Relaxed point defects in Ag2ZnIn2S5 (Cm)

Each is one defect in a periodic cell, named by the atoms that it adds and removes. Nearby atoms may have rearranged, and its site needn't be the most stable one. Unless it was free, the lattice is the bulk crystal's, which may come from another functional.

One interstitial C atom (Ag10CIn10S25Zn5, charge +4), loosely relaxed in r2SCAN:
51
Lattice="1.6132 -7.9686 -5.6218 -10.4861 -1.9921 0.0204 3.2264 3.9843 -11.2435" pbc="T T T"
S -6.15 -4.324 -14.879
Zn 1.858 -1.761 -14.816
S -1.772 -4.044 -14.149
S 2.196 -3.855 -13.62
C 3.875 -3.326 -13.609
In -4.066 -3.767 -13.377
S 1.727 0.035 -13.445
S -5.466 -5.847 -12.428
In -0.524 0.055 -12.424
In -0.581 -3.923 -12.002
S -4.747 -1.957 -11.95
Ag 3.272 -0.147 -11.512
Ag 3.214 3.895 -11.239
S -0.718 2.022 -10.893
S -0.725 -6.009 -10.784
S -0.719 -1.848 -10.781
Ag -7.36 -6.104 -10.39
Ag -3.102 1.934 -10.217
Ag -3.134 -1.647 -10.049
S -7.572 -0.165 -9.901
S -7.627 -8.343 -9.708
S -7.611 -3.854 -9.705
Ag -2.929 -5.952 -9.568
Zn 0.803 1.752 -9.138
Zn 0.765 -6.012 -8.88
Zn 0.751 -1.937 -8.873
S -3.697 -3.79 -8.727
S -3.781 0.212 -8.495
In -6.13 -0.267 -7.965
In -6.054 -8.01 -7.847
In -6.012 -3.99 -7.823
S 0.208 -3.978 -7.831
S 0.211 0.041 -7.715
In -2.07 -3.883 -6.874
In -2.101 -7.988 -6.843
In -2.068 0.018 -6.75
S -6.347 -6.006 -6.424
S -6.484 -2.036 -6.348
Ag -8.715 -5.496 -5.967
Ag 1.603 -0.444 -5.632
S -2.537 -5.92 -5.482
S -2.311 -1.97 -5.289
Ag -4.704 -2.082 -4.609
Ag -4.889 -5.964 -4.381
S -9.285 -4.262 -3.953
Zn -0.958 -1.929 -3.33
S -5.326 -0.124 -3.071
S -5.373 -3.939 -2.989
In -7.697 -3.893 -2.139
S -1.414 0.007 -2.088
S -8.091 -1.935 -0.678

One interstitial C atom (Ag10CIn10S25Zn5), loosely relaxed in r2SCAN:
51
Lattice="1.6132 -7.9686 -5.6218 -10.4861 -1.9921 0.0204 3.2264 3.9843 -11.2435" pbc="T T T"
S -6.032 -4.038 -15.358
Zn 2.33 -1.994 -14.541
S -2.094 -4.072 -14.134
In -4.514 -4.101 -13.461
S 1.816 -3.996 -13.383
S 1.832 -0.025 -13.324
In -0.404 -4.055 -12.334
In -0.433 -0.03 -12.328
S -4.854 -2.091 -12.051
S -4.863 -5.962 -11.882
Ag 3.16 -3.883 -11.235
Ag -7.25 -1.94 -11.153
Ag -7.223 1.855 -11.162
S -0.646 -2.052 -10.859
S -0.6 2.02 -10.894
S -0.743 -5.985 -10.801
Ag -3.063 -2.469 -10.351
Ag -3.016 2.399 -10.369
Ag -3.162 -5.803 -10.032
S -7.653 -7.924 -9.736
S -3.672 -0.02 -9.742
S -7.65 -3.95 -9.605
S -7.591 -0.035 -9.536
Zn 0.717 -5.976 -8.906
Zn 0.737 1.951 -8.865
Zn 0.693 -1.983 -8.842
S -3.66 -7.916 -8.599
S -3.736 -3.903 -8.435
C -3.956 -0.036 -8.141
In -6.061 -7.924 -7.89
In -6.135 -3.957 -7.693
S 0.184 -3.989 -7.712
S 0.057 -0.004 -7.741
In -6.063 -0.064 -7.598
In -2.016 -7.934 -6.771
In -2.253 -0.013 -6.759
In -2.046 -3.969 -6.646
S -6.418 -6.016 -6.344
S -6.54 -2.052 -6.181
Ag -8.862 -5.973 -5.579
Ag 1.437 -0.014 -5.619
S -2.357 -5.992 -5.209
S -2.351 -1.994 -5.162
Ag -4.782 -6.078 -4.427
Ag -4.773 -2.038 -4.377
S -9.252 -4.007 -4.032
Zn -0.907 -2.011 -3.257
S -5.3 -4.058 -2.905
In -7.684 -4.016 -2.156
S -1.361 0.003 -2.093
S -8.054 -1.939 -0.825

One interstitial C atom (Ag10CIn10S25Zn5, charge -2), loosely relaxed in r2SCAN:
51
Lattice="1.6132 -7.9686 -5.6218 -10.4861 -1.9921 0.0204 3.2264 3.9843 -11.2435" pbc="T T T"
S -5.983 -4.081 -15.395
Zn 2.315 -1.962 -14.688
S -1.975 -3.902 -14.092
In -4.381 -4.037 -13.539
S 1.757 0.002 -13.495
S 1.77 -3.885 -13.44
S -5.038 -1.99 -12.295
In -0.381 -3.76 -12.078
In -0.373 -0.268 -12.118
S -4.822 -5.914 -11.96
Ag 3.18 -3.931 -11.354
Ag 3.062 0.114 -11.301
S -0.571 -6.1 -11.085
S -0.725 2.013 -10.916
C -0.402 -1.997 -10.768
Ag -2.923 -6.067 -10.266
Ag -3.152 2.157 -10.09
Ag -4.258 -2.078 -10.007
S -7.506 -7.929 -9.76
S -7.336 -3.932 -9.718
S -1.79 -1.958 -9.673
S -7.647 0.08 -9.712
Zn 0.949 -1.994 -9.287
Zn 0.775 -6.056 -9.127
Zn 0.668 2.109 -8.981
S -3.604 -8.012 -8.66
S -3.852 -4.268 -8.627
S -3.957 0.16 -8.649
In -5.969 -7.955 -7.858
S 0.505 -4.047 -7.903
S 0.428 0.065 -7.859
In -6.221 0.021 -7.723
In -6.085 -4.071 -7.636
In -1.856 -3.773 -7.302
In -1.947 -0.134 -7.239
In -2.001 -7.949 -6.782
S -6.341 -2.01 -6.289
S -6.35 -6.095 -6.246
Ag -8.836 -1.945 -5.656
Ag -8.86 -6.039 -5.618
S -2.18 -5.834 -5.491
S -2.226 -2 -5.523
Ag -4.5 -5.955 -4.459
Ag -4.542 -2.102 -4.466
S -9.21 -3.976 -4.188
Zn -0.91 -2.052 -3.475
S -5.174 -4.005 -2.882
In -7.586 -3.973 -2.334
S -1.379 -0.056 -2.276
S -7.964 -2.008 -0.846
Ag -10.424 -2.012 -0.157

One interstitial C atom (Ag10CIn10S25Zn5, charge -1, atomic moments summing to 0.6 μB), loosely relaxed in r2SCAN:
51
Lattice="1.6132 -7.9686 -5.6218 -10.4861 -1.9921 0.0204 3.2264 3.9843 -11.2435" pbc="T T T"
S -5.915 -4.045 -15.42
Zn 2.426 -1.999 -14.649
S -1.951 -3.998 -14.182
In -4.34 -4.038 -13.544
S 1.867 -3.96 -13.488
S 1.898 0.012 -13.535
In -0.313 -3.809 -12.262
In -0.286 -0.19 -12.335
S -4.889 -1.99 -12.248
S -4.828 -5.907 -11.976
Ag 3.18 -3.936 -11.332
Ag 3.19 0.043 -11.325
C -0.415 -1.974 -11.114
S -0.631 -5.987 -10.962
S -0.669 1.945 -10.957
Ag -3.025 -6.004 -10.206
Ag -3.085 2.035 -10.154
Ag -4.161 -2.028 -9.945
S -1.63 -1.868 -9.908
S -7.564 -7.912 -9.726
S -7.594 -3.952 -9.722
S -7.593 0.012 -9.728
Zn 0.688 -1.995 -9.17
Zn 0.752 -6.021 -9.018
Zn 0.72 2.016 -9.015
S -3.629 -7.979 -8.657
S -3.822 -4.15 -8.578
S -3.838 0.125 -8.575
In -5.996 -7.969 -7.85
S 0.302 -4.024 -7.839
S 0.305 0.051 -7.8
In -6.158 -4.051 -7.735
In -6.167 0.036 -7.742
In -1.991 -3.986 -6.939
In -2.002 0.027 -6.932
In -2.007 -8.015 -6.807
S -6.38 -6.057 -6.312
S -6.379 -2.004 -6.346
Ag 1.621 -3.997 -5.681
Ag -8.846 -1.892 -5.658
S -2.235 -5.97 -5.37
S -2.247 -1.989 -5.425
Ag -4.627 -5.993 -4.465
Ag -4.616 -2.021 -4.524
S -9.159 -3.948 -4.193
Zn -0.835 -2.002 -3.459
S -5.166 -3.972 -2.986
In -7.555 -3.956 -2.335
S -1.368 -0.047 -2.235
S -7.959 -2.018 -0.834
Ag -10.416 -2.041 -0.112

One interstitial C atom (Ag10CIn10S25Zn5, charge +1, atomic moments summing to 0.6 μB), loosely relaxed in r2SCAN:
51
Lattice="1.6132 -7.9686 -5.6218 -10.4861 -1.9921 0.0204 3.2264 3.9843 -11.2435" pbc="T T T"
Ag 4.825 -3.983 -16.838
S -6.008 -3.983 -15.297
Zn 2.325 -2 -14.555
S -2.113 -3.997 -14.147
In -4.503 -3.951 -13.386
S 1.783 -4.014 -13.426
S 1.859 -0.022 -13.346
In -0.432 -4.05 -12.357
In -0.432 -0.056 -12.43
S -4.698 -1.961 -11.925
S -4.888 -5.875 -11.845
Ag 3.098 -3.911 -11.261
Ag -7.141 -1.956 -11.238
S -0.738 -6.079 -10.93
S -0.654 -2.031 -10.9
S -0.808 1.945 -10.945
Ag -3.197 2.38 -10.364
Ag -3.099 -5.952 -10.056
Ag -2.994 -2.011 -9.926
S -7.659 -7.947 -9.775
S -7.626 -3.923 -9.691
S 2.691 1.984 -9.735
S -4.464 0.481 -9.078
Zn 0.699 -6.033 -8.973
Zn 0.536 1.944 -8.989
Zn 0.725 -2.008 -8.92
S -3.693 -7.939 -8.589
C -3.216 -0.389 -8.565
S -3.674 -3.973 -8.548
In -6.096 -7.909 -7.904
In -6.082 -3.965 -7.817
S 0.212 -4.027 -7.794
S 0.264 -0.024 -7.732
In -6.694 0.079 -7.57
In -2.039 -7.99 -6.775
In -2.012 -4.037 -6.719
In -1.989 -0.152 -6.741
S -6.419 -5.965 -6.399
S -6.329 -1.979 -6.328
Ag 1.62 -4.001 -5.66
Ag -8.779 -1.996 -5.592
S -2.328 -6.026 -5.248
S -2.312 -2.074 -5.204
Ag -4.759 -6.071 -4.512
Ag -4.709 -1.98 -4.373
S -9.212 -4.017 -4.09
Zn -0.854 -2.033 -3.298
S -5.283 -4.042 -3.015
In -7.647 -4.006 -2.215
S -1.391 -0.032 -2.14
S -8.117 -1.95 -0.894

One interstitial C atom (Ag10CIn10S25Zn5, charge +3, atomic moments summing to 0.6 μB), loosely relaxed in r2SCAN:
51
Lattice="1.6132 -7.9686 -5.6218 -10.4861 -1.9921 0.0204 3.2264 3.9843 -11.2435" pbc="T T T"
S -6.168 -4.359 -14.824
Zn 1.987 -1.691 -14.845
S -1.803 -4.069 -14.107
S 2.116 -3.911 -13.662
C 3.807 -3.388 -13.533
S 1.718 0.063 -13.433
In -4.103 -3.832 -13.276
S -5.493 -5.924 -12.367
In -0.536 0.05 -12.425
In -0.241 -3.895 -12.161
S -4.746 -1.943 -11.921
Ag 3.268 -0.117 -11.505
Ag 3.201 3.957 -11.241
S -0.692 -5.948 -10.854
S -0.762 2.023 -10.91
S -0.681 -1.882 -10.831
Ag -7.333 -6.086 -10.302
Ag -3.147 1.936 -10.172
Ag -3.08 -1.69 -10.06
S -7.591 -0.129 -9.88
S -7.636 -8.346 -9.707
Ag -2.911 -5.945 -9.686
S -7.625 -3.827 -9.686
Zn 0.774 1.806 -9.138
Zn 0.732 -6.009 -8.923
Zn 0.719 -1.932 -8.887
S -3.714 -8.047 -8.695
S -3.7 -3.817 -8.727
S -3.788 0.147 -8.494
In -6.172 -0.181 -7.914
In -6.063 -8.021 -7.839
In -6.015 -3.981 -7.821
S 0.201 -3.979 -7.825
S 0.192 0.046 -7.739
In -2.081 -3.892 -6.877
In -2.104 -7.98 -6.836
In -2.074 0.037 -6.757
S -6.347 -6.008 -6.423
S -6.473 -2.038 -6.35
Ag -8.727 -5.523 -5.948
Ag 1.597 -0.44 -5.661
S -2.513 -5.913 -5.452
S -2.311 -1.966 -5.302
Ag -4.7 -2.059 -4.59
Ag -4.89 -6.032 -4.366
S -9.301 -4.252 -3.962
Zn -0.971 -1.918 -3.328
S -5.365 -3.958 -3.013
In -7.689 -3.923 -2.154
S -1.425 0.022 -2.101
S -8.089 -1.963 -0.703

One interstitial Ni atom (Ag10In10NiS25Zn5, charge +2, atomic moments summing to 1.8 μB), loosely relaxed in r2SCAN:
51
Lattice="1.6132 -7.9686 -5.6218 -10.4861 -1.9921 0.0204 3.2264 3.9843 -11.2435" pbc="T T T"
S -6.032 -4.041 -15.281
Ni 3.512 -3.981 -14.886
Zn 2.141 -1.822 -14.631
S -2.084 -3.955 -14.249
S 1.837 -3.971 -13.395
S 1.769 0.061 -13.372
In -4.408 -3.965 -13.343
In -0.529 -3.991 -12.372
In -0.529 -0.013 -12.421
S -4.845 -5.975 -11.979
S -4.859 -1.954 -12
Ag 3.198 0.008 -11.259
Ag 3.178 -3.962 -11.201
S -0.726 -5.983 -10.915
S -0.74 -1.994 -10.906
S -0.794 1.985 -10.921
Ag -3.133 -5.969 -10.119
Ag -3.156 -1.994 -10.143
Ag -3.206 1.995 -10.087
S -7.639 -7.987 -9.751
S -7.656 -3.934 -9.726
S -7.649 0.055 -9.657
Zn 0.704 -5.969 -8.98
Zn 0.682 -2.028 -8.968
Zn 0.53 1.823 -8.995
S -3.685 -7.955 -8.633
S -3.737 -3.976 -8.642
S -3.708 -0.011 -8.623
In -6.051 -7.944 -7.882
In -6.088 -3.984 -7.827
S 0.167 -4.002 -7.794
S 0.184 -0.058 -7.745
In -6.016 -0.022 -7.726
In -2.078 -7.966 -6.791
In -2.111 -3.959 -6.822
In -2.102 -0.015 -6.773
S -6.49 -5.992 -6.424
S -6.483 -2.014 -6.376
Ag 1.567 -4.029 -5.675
Ag 1.576 -0.064 -5.587
S -2.402 -5.959 -5.316
S -2.378 -1.998 -5.287
Ag -4.825 -5.96 -4.558
Ag -4.796 -1.974 -4.512
S -9.288 -4.074 -4.119
Zn -0.954 -1.966 -3.372
S -5.331 -3.99 -3.037
In -7.689 -4.002 -2.261
S -1.427 0.013 -2.177
S -7.974 -1.992 -0.834
Ag -10.342 -2.018 -0.166

One interstitial Ni atom (Ag10In10NiS25Zn5, charge +4), loosely relaxed in r2SCAN:
51
Lattice="1.6132 -7.9686 -5.6218 -10.4861 -1.9921 0.0204 3.2264 3.9843 -11.2435" pbc="T T T"
Ag 4.803 -3.923 -16.795
S -5.994 -3.84 -15.195
Zn 2.198 -2.125 -14.619
S -1.95 -3.957 -14.271
In -4.218 -4.11 -13.387
S 1.884 -4.024 -13.352
S 1.837 -0.026 -13.436
In -0.38 -4.009 -12.361
S -4.921 -1.944 -12.26
In -0.461 -0.01 -12.343
S -4.819 -5.991 -11.966
Ag 3.169 0.023 -11.18
Ag -7.254 -6.021 -11.144
S -0.756 -5.997 -10.911
S -0.807 -2.01 -10.906
S -0.717 1.979 -10.881
Ag -3.149 -5.972 -10.055
Ag -3.241 -1.971 -10.113
Ag -3.14 1.979 -10.1
S 2.809 -1.993 -9.786
S -7.641 -8.022 -9.726
S -7.623 0.069 -9.731
Zn 0.664 -5.971 -8.987
Zn 0.65 -1.985 -8.971
Zn 0.703 1.963 -8.943
S -3.725 -3.959 -8.662
S -3.694 -7.955 -8.621
S -3.72 0.011 -8.65
In -6.101 -3.92 -7.86
In -6.059 -7.874 -7.829
S 0.205 -3.984 -7.784
In -6.073 0.003 -7.803
S 0.227 -0.016 -7.75
In -2.07 -7.994 -6.773
In -2.073 -3.986 -6.807
In -2.061 0.006 -6.807
S -6.438 -5.897 -6.401
S -6.476 -1.979 -6.381
Ag 1.624 -4.002 -5.681
Ag 1.584 -0.045 -5.568
S -2.363 -5.982 -5.304
S -2.354 -1.989 -5.306
Ag -4.792 -5.939 -4.498
Ag -4.772 -1.91 -4.534
S -9.202 -4.062 -3.985
Zn -1.028 -1.885 -3.368
S -5.202 -3.913 -3.043
Ni -9.649 -5.911 -2.832
In -7.47 -3.751 -2.142
S -1.386 0.034 -2.113
S -8.065 -1.861 -0.716

One interstitial Ni atom (Ag10In10NiS25Zn5, charge +1, atomic moments summing to 0.9 μB), loosely relaxed in r2SCAN:
51
Lattice="1.6132 -7.9686 -5.6218 -10.4861 -1.9921 0.0204 3.2264 3.9843 -11.2435" pbc="T T T"
S 4.419 -2.068 -15.405
Zn 2.249 -1.988 -14.596
S -1.949 -3.973 -14.225
In -4.263 -4.068 -13.441
S 1.861 -3.957 -13.369
S 1.796 0.007 -13.392
In -0.374 -3.97 -12.337
In -0.436 0.022 -12.349
S -4.925 -1.91 -12.138
S -4.808 -5.964 -12.002
Ag -7.212 1.84 -11.33
Ag -7.256 -6.057 -11.186
Ag 3.166 -0.008 -11.21
S -0.718 -5.981 -10.898
S -0.766 -1.974 -10.877
S -0.691 2.016 -10.866
Ag -3.217 -1.998 -10.191
Ag -3.134 -5.969 -10.111
Ag -3.072 1.953 -10.052
S -7.619 -8.077 -9.708
S -7.656 -4.017 -9.728
S -7.627 0.01 -9.681
Zn 0.713 -5.979 -8.969
Zn 0.688 -1.965 -8.961
Zn 0.716 2.012 -8.917
S -3.688 -7.956 -8.608
S -3.716 -3.96 -8.639
S -3.705 -0.03 -8.606
In -6.084 -3.94 -7.858
In -6.055 -7.893 -7.835
S 0.165 -3.979 -7.819
In -6.067 -0.006 -7.801
S 0.218 0.009 -7.755
In -2.088 -7.95 -6.755
In -2.093 -3.97 -6.798
In -2.056 0.007 -6.787
S -6.422 -5.916 -6.398
S -6.422 -1.992 -6.367
Ag 1.614 -4.015 -5.783
Ag -8.854 -2.112 -5.607
S -2.389 -5.946 -5.286
S -2.291 -1.981 -5.277
Ag -4.813 -5.931 -4.477
Ag -4.706 -1.942 -4.53
S -9.214 -4.083 -3.901
Zn -0.955 -1.956 -3.283
Ni -9.027 -6.209 -3.076
S -5.25 -3.916 -2.978
In -7.529 -3.777 -2.086
S -1.435 0.028 -2.141
S -7.997 -1.844 -0.666

One interstitial Ni atom (Ag10In10NiS25Zn5, charge +3, atomic moments summing to 1 μB), loosely relaxed in r2SCAN:
51
Lattice="1.6132 -7.9686 -5.6218 -10.4861 -1.9921 0.0204 3.2264 3.9843 -11.2435" pbc="T T T"
Ag 4.82 -3.956 -16.834
S -5.997 -3.87 -15.219
Zn 2.21 -2.096 -14.612
S -1.963 -3.958 -14.26
In -4.241 -4.135 -13.406
S 1.87 -4.002 -13.356
S 1.792 0.01 -13.432
In -0.393 -3.984 -12.36
In -0.482 0.023 -12.32
S -4.894 -1.972 -12.225
S -4.825 -6.019 -11.977
Ag -7.257 -6.023 -11.152
Ag 3.178 0.014 -11.179
S -0.743 -5.977 -10.91
S -0.795 -1.989 -10.896
S -0.71 2.019 -10.87
Ag -3.149 -5.985 -10.095
Ag -3.233 -1.982 -10.113
Ag -3.125 1.981 -10.107
S -7.639 -8.014 -9.708
S -7.668 -3.995 -9.749
S -7.625 0.045 -9.725
Zn 0.67 -5.954 -8.981
Zn 0.656 -1.978 -8.97
Zn 0.709 1.976 -8.936
S -3.693 -7.959 -8.611
S -3.718 -3.979 -8.649
S -3.718 0.01 -8.638
In -6.08 -3.97 -7.851
In -6.05 -7.918 -7.822
S 0.191 -3.971 -7.792
In -6.068 -0.032 -7.812
S 0.216 -0.004 -7.762
In -2.079 -7.959 -6.769
In -2.078 -3.962 -6.808
In -2.068 0.027 -6.81
S -6.436 -5.942 -6.399
S -6.465 -2.012 -6.392
Ag 1.619 -3.983 -5.712
Ag 1.594 -0.016 -5.606
S -2.357 -5.953 -5.297
S -2.346 -1.965 -5.309
Ag -4.77 -1.913 -4.551
Ag -4.791 -5.932 -4.51
S -9.224 -4.044 -3.974
Zn -1.022 -1.859 -3.364
S -5.205 -3.918 -3.024
Ni -9.643 -5.936 -2.795
In -7.483 -3.785 -2.148
S -1.405 0.058 -2.115
S -8.059 -1.904 -0.709

One interstitial Ni atom (Ag20In20NiS50Zn10), relaxed in r2SCAN:
101
Lattice="-7.2597 1.9921 -11.2231 3.2264 -7.9686 -11.2435 -12.0993 -5.9764 5.6422" pbc="T T T"
S -7.072 -5.994 -18.97
S -3.196 -5.911 -17.643
Ag -5.622 -5.972 -16.856
S -9.608 -7.986 -16.483
Ag -1.563 -5.988 -15.752
Ag -12.02 -7.983 -15.649
S -6.01 -7.986 -15.344
S -6.033 -3.975 -15.34
Zn -8.149 -7.97 -14.553
Zn -8.168 -3.979 -14.56
S -12.566 -9.969 -14.16
S -2.099 -7.968 -14.218
S -12.574 -5.982 -14.173
S -8.654 -9.963 -13.374
In -4.476 -8.007 -13.44
S -8.663 -5.977 -13.382
In -4.503 -4.005 -13.436
S -8.684 -1.99 -13.376
In -14.929 -9.8 -13.337
In -10.909 -9.967 -12.358
In -0.472 -7.969 -12.391
In -10.918 -5.967 -12.371
S -4.804 -10.016 -12.024
S -4.828 -6.008 -12.004
S -4.833 -2.002 -12.002
S -15.206 -7.976 -11.669
Ag -7.236 -9.957 -11.255
Ag -7.266 -5.963 -11.248
Ag -7.275 -1.959 -11.236
S -11.236 -11.968 -10.886
S -11.173 -7.96 -10.88
S -0.743 -5.996 -10.868
S -11.206 -3.983 -10.866
Ag -3.155 -9.969 -10.124
Ag -3.174 -5.953 -10.112
Ag -13.641 -3.997 -10.141
Ag -3.185 -2.003 -10.097
Ag -13.464 -7.98 -9.845
S -7.625 -11.954 -9.727
S -7.616 -7.969 -9.714
S -7.639 -3.969 -9.715
S -7.644 0.056 -9.725
Zn -9.779 -11.996 -8.992
Zn -9.757 -7.942 -8.949
Zn 0.66 -5.994 -8.91
Zn -9.774 -3.973 -8.922
Zn -9.787 0.01 -8.938
S -3.664 -7.969 -8.62
S -3.717 -3.983 -8.584
S -14.153 -2.012 -8.603
S -14.211 -10.019 -8.532
S -14.179 -5.934 -8.534
In -6.043 -11.963 -7.86
S -10.406 -9.972 -7.908
In -6.034 -7.949 -7.853
In -16.57 -5.988 -7.794
S -10.3 -5.976 -7.757
In -6.093 -3.944 -7.823
S -10.282 -1.986 -7.754
In -6.1 0.062 -7.825
S 0.151 -4 -7.734
In -2.075 -7.985 -6.751
In -12.583 -9.979 -6.711
In -12.549 -5.974 -6.711
In -2.116 -3.992 -6.725
In -12.545 -1.998 -6.75
S -6.323 -9.958 -6.415
S -6.384 -5.967 -6.4
S -16.867 -3.971 -6.365
S -6.443 -1.949 -6.396
Ag -8.801 -9.956 -6.085
Ag -8.803 -5.932 -5.71
Ag -8.876 -2.027 -5.611
S -12.861 -7.977 -5.236
S -2.37 -5.997 -5.248
S -12.824 -3.976 -5.23
S -2.369 -1.987 -5.246
Ag -4.786 -5.987 -4.457
Ag -4.794 -1.988 -4.491
Ag -15.247 -3.976 -4.434
S -9.291 -7.904 -4.057
S -9.255 -4.041 -4.094
S -9.276 -12.022 -4.04
Ni -9.012 -9.962 -3.592
Zn -11.457 -7.989 -3.286
Zn -11.399 -3.996 -3.294
Zn -0.906 -1.991 -3.321
S -15.824 -5.984 -2.967
S -5.318 -3.981 -2.978
In -7.695 -4.059 -2.207
S -1.434 0.008 -2.157
In -7.677 -8.149 -2.126
S -11.936 -5.985 -2.121
In -14.201 -5.992 -1.133
In -3.684 -3.989 -1.148
S -8.037 -6.059 -0.79
Ag -10.465 -9.934 -0.023
Ag -10.457 -5.976 -0.03
S -3.955 -1.994 0.346
S -10.865 -7.951 1.543
Ag -12.034 -6.008 5.531

One interstitial Co atom (Ag10CoIn10S25Zn5, charge +3, atomic moments summing to 2 μB), relaxed in r2SCAN:
51
Lattice="1.6132 -7.9686 -5.6218 -10.4861 -1.9921 0.0204 3.2264 3.9843 -11.2435" pbc="T T T"
Ag 4.83 -3.983 -16.857
S -6.017 -3.899 -15.228
Zn 2.177 -2.105 -14.641
S -1.982 -3.948 -14.252
S 1.815 0.028 -13.498
In -4.259 -4.151 -13.398
S 1.859 -3.99 -13.354
In -0.405 -3.982 -12.36
In -0.436 0.024 -12.279
S -4.903 -1.986 -12.194
S -4.832 -6.038 -11.973
Ag -7.266 -6.022 -11.155
Ag 3.134 0.016 -11.18
S -0.739 -5.974 -10.91
S -0.784 -1.991 -10.885
S -0.704 2.03 -10.865
Ag -3.141 -5.997 -10.1
Ag -3.23 -1.981 -10.113
Ag -3.116 2 -10.098
S -7.641 -8.011 -9.706
S -7.666 -3.997 -9.746
S -7.627 0.04 -9.718
Zn 0.673 -5.945 -8.978
Zn 0.664 -1.974 -8.96
Zn 0.711 1.99 -8.929
S -3.709 -3.984 -8.659
S -3.702 -7.974 -8.622
S -3.72 0.016 -8.644
In -6.067 -3.977 -7.858
In -6.054 -7.918 -7.819
S 0.202 -3.966 -7.781
In -6.064 -0.048 -7.811
S 0.217 0.006 -7.767
In -2.091 -7.956 -6.784
In -2.075 -3.958 -6.817
In -2.071 0.036 -6.822
S -6.434 -5.94 -6.397
S -6.46 -2.029 -6.39
Ag 1.63 -3.965 -5.701
Ag 1.6 -0.006 -5.619
S -2.382 -5.953 -5.315
S -2.353 -1.955 -5.327
Ag -4.809 -5.915 -4.497
Ag -4.77 -1.941 -4.546
S -9.223 -4.029 -3.955
Zn -1.035 -1.82 -3.393
S -5.173 -3.921 -2.977
Co -9.618 -5.96 -2.791
In -7.464 -3.8 -2.124
S -1.413 0.066 -2.118
S -8.052 -1.906 -0.704

One interstitial Co atom (Ag10CoIn10S25Zn5, charge +1, atomic moments summing to 1.9 μB), loosely relaxed in r2SCAN:
51
Lattice="1.6132 -7.9686 -5.6218 -10.4861 -1.9921 0.0204 3.2264 3.9843 -11.2435" pbc="T T T"
S -6.063 -3.885 -15.284
Zn 2.233 -2.072 -14.605
S -2.043 -4.003 -14.237
Co -5.974 -2.041 -13.756
In -4.358 -4.13 -13.421
S 1.817 -4.014 -13.384
S 1.775 -0.012 -13.435
In -0.434 -4.022 -12.377
In -0.473 -0.007 -12.37
S -4.852 -6.048 -11.996
S -4.761 -2.001 -11.912
Ag 3.226 0.013 -11.294
Ag 3.188 -4.045 -11.22
S -0.74 -6.012 -10.905
S -0.718 -2.013 -10.911
S -0.727 1.978 -10.882
Ag -3.154 -6.023 -10.14
Ag -3.135 1.975 -10.133
Ag -3.044 -2.014 -9.976
S -7.647 -3.993 -9.75
S -7.651 -8.076 -9.733
S -7.655 0.013 -9.727
Zn 0.69 -5.999 -8.975
Zn 0.705 -1.996 -8.971
Zn 0.698 1.963 -8.938
S -3.713 -8 -8.621
S -3.703 -4.037 -8.621
S -3.735 0.004 -8.617
In -6.085 -7.964 -7.861
In -6.081 -4.003 -7.873
S 0.161 -3.998 -7.836
In -6.106 -0.059 -7.834
S 0.186 -0.028 -7.776
In -2.107 -7.99 -6.775
In -2.077 -4.01 -6.785
In -2.087 -0.015 -6.803
S -6.41 -5.983 -6.416
S -6.457 -2.046 -6.403
Ag 1.652 -3.999 -5.817
Ag 1.586 -7.964 -5.63
Ag 1.603 -0.107 -5.647
S -2.387 -5.995 -5.287
S -2.36 -2.004 -5.306
Ag -4.808 -5.971 -4.477
Ag -4.769 -1.976 -4.548
S -9.291 -4.14 -4.003
Zn -1.003 -1.938 -3.346
S -5.289 -3.961 -2.999
In -7.598 -3.876 -2.154
S -1.444 0.011 -2.137
S -8.072 -1.943 -0.734

One interstitial Co atom (Ag10CoIn10S25Zn5, charge -1), loosely relaxed in r2SCAN:
51
Lattice="1.6132 -7.9686 -5.6218 -10.4861 -1.9921 0.0204 3.2264 3.9843 -11.2435" pbc="T T T"
Zn 2.257 -2.016 -14.682
S -2.177 -3.96 -14.003
S 2.086 -4.124 -13.573
In -4.586 -4.016 -13.511
S 1.744 -0.055 -13.463
In -0.619 -0.256 -12.618
Co -1.718 -2.498 -12.453
In 0.06 -4.036 -12.201
S -4.909 -1.938 -12.127
S -4.873 -5.984 -11.996
Ag 3.133 -4.013 -11.269
Ag 3.131 -0.126 -11.345
S -0.734 1.845 -11.003
S -0.604 -6.085 -10.858
S -0.942 -1.859 -10.535
Ag -3.037 -5.83 -10.259
Ag -3.384 -1.926 -10.188
Ag -3.061 2.142 -10.037
S -7.577 -0.081 -9.827
S -7.686 -4.041 -9.669
S -7.634 -7.934 -9.591
Zn 0.739 1.811 -9.136
Zn 0.698 -6.085 -8.854
Zn 0.663 -2.094 -8.873
S -3.703 -7.761 -8.595
S -3.751 -3.945 -8.621
S -3.738 0.097 -8.598
In -6.123 0.031 -7.868
In -6.097 -4.015 -7.792
In -6.044 -7.916 -7.731
S 0.164 -4.087 -7.683
S 0.249 -0.028 -7.741
In -2.141 -4.063 -6.769
In -2.043 -0.037 -6.826
In -2.131 -8.039 -6.723
S -6.494 -1.959 -6.452
S -6.334 -5.941 -6.258
Ag -8.791 -5.877 -5.621
Ag 1.595 0.104 -5.59
S -2.52 -6.025 -5.253
S -2.361 -2.016 -5.315
Ag -4.758 -1.565 -4.691
S 1.173 -5.941 -4.211
S 1.155 -1.931 -4.125
Ag -4.939 -5.818 -3.975
Zn -0.973 -2.045 -3.331
S -5.483 -3.513 -3.178
In -7.748 -3.866 -2.244
S -1.476 -0.083 -2.109
S -8.029 -1.937 -0.685
Ag -0.006 0.002 -0.027
